Relaxed crystal structures

NdPt4In (F-43m), relaxed in r2SCAN:
{"group": "F-43m", "cell": {"a": 7.655}, "sites": [["Nd", "4a", 0, 0, 0], ["Pt", "16e", 0.6244, 0.6244, 0.6244], ["In", "4c", 0.25, 0.25, 0.25]]}

TmPt4In (F-43m), relaxed in r2SCAN:
{"group": "F-43m", "cell": {"a": 7.553}, "sites": [["Tm", "4a", 0, 0, 0], ["Pt", "16e", 0.6247, 0.6247, 0.6247], ["In", "4c", 0.25, 0.25, 0.25]]}

NdPt4In (C2221), no spin, relaxed in r2SCAN:
{"group": "C222_1", "cell": {"a": 7.657, "b": 7.661, "c": 7.641}, "sites": [["Nd", "4b", 0, 0.2481, 0.25], ["Pt", "8c", 0.1101, 0.3601, 0.8879], ["Pt", "8c", 0.1388, 0.1099, 0.6408], ["In", "4a", 0.2571, 0, 0]]}

LaPt4In (F-43m), relaxed in r2SCAN:
{"group": "F-43m", "cell": {"a": 7.698}, "sites": [["La", "4a", 0, 0, 0], ["Pt", "16e", 0.6242, 0.6242, 0.6242], ["In", "4c", 0.25, 0.25, 0.25]]}

LaPt4B (P6/mmm), relaxed in r2SCAN:
{"group": "P6/mmm", "cell": {"a": 5.498, "c": 7.666}, "sites": [["La", "1a", 0, 0, 0], ["La", "1b", 0, 0, 0.5], ["Pt", "2c", "1/3", "2/3", 0], ["Pt", "6i", 0.5, 0, 0.2998], ["B", "2d", "1/3", "2/3", 0.5]]}

AcPt4In (F-43m), relaxed in r2SCAN:
{"group": "F-43m", "cell": {"a": 7.788}, "sites": [["Ac", "4a", 0, 0, 0], ["Pt", "16e", 0.624, 0.624, 0.624], ["In", "4c", 0.25, 0.25, 0.25]]}

ScPt4In (Amm2), relaxed in r2SCAN:
{"group": "Amm2", "cell": {"a": 3.961, "b": 4.017, "c": 12.382}, "sites": [["Sc", "2a", 0, 0, 0.345], ["In", "2a", 0, 0, 0.6603], ["Pt", "2a", 0, 0, -0.005], ["Pt", "2b", 0.5, 0, 0.4978], ["Pt", "2b", 0.5, 0, 0.168], ["Pt", "2b", 0.5, 0, 0.8345]]}

ScPt4Al (Cmcm), relaxed in r2SCAN:
{"group": "Cmcm", "cell": {"a": 3.923, "b": 12.254, "c": 7.734}, "sites": [["Sc", "4c", 0, 0.3385, 0.25], ["Al", "4c", 0, 0.6488, 0.25], ["Pt", "4c", 0, -0.0029, 0.25], ["Pt", "4b", 0, 0.5, 0], ["Pt", "8f", 0, 0.1678, 0.0098]]}

ScPt4Al (I4/mmm), relaxed in r2SCAN:
{"group": "I4/mmm", "cell": {"a": 4.024, "c": 22.696}, "sites": [["Sc", "4e", 0, 0, 0.0859], ["Al", "4e", 0, 0, 0.2511], ["Pt", "4c", 0, 0.5, 0], ["Pt", "4e", 0, 0, 0.4131], ["Pt", "8g", 0, 0.5, 0.1784]]}

YPt4Al (I4/mmm), relaxed in r2SCAN:
{"group": "I4/mmm", "cell": {"a": 4.103, "c": 23.185}, "sites": [["Y", "4e", 0, 0, 0.0876], ["Al", "4e", 0, 0, 0.2512], ["Pt", "4c", 0, 0.5, 0], ["Pt", "4e", 0, 0, 0.4118], ["Pt", "8g", 0, 0.5, 0.182]]}

SmPt4B (P6/mmm), relaxed in r2SCAN:
{"group": "P6/mmm", "cell": {"a": 5.434, "c": 7.651}, "sites": [["Sm", "1a", 0, 0, 0], ["Sm", "1b", 0, 0, 0.5], ["Pt", "2c", "1/3", "2/3", 0], ["Pt", "6i", 0.5, 0, 0.3003], ["B", "2d", "1/3", "2/3", 0.5]]}
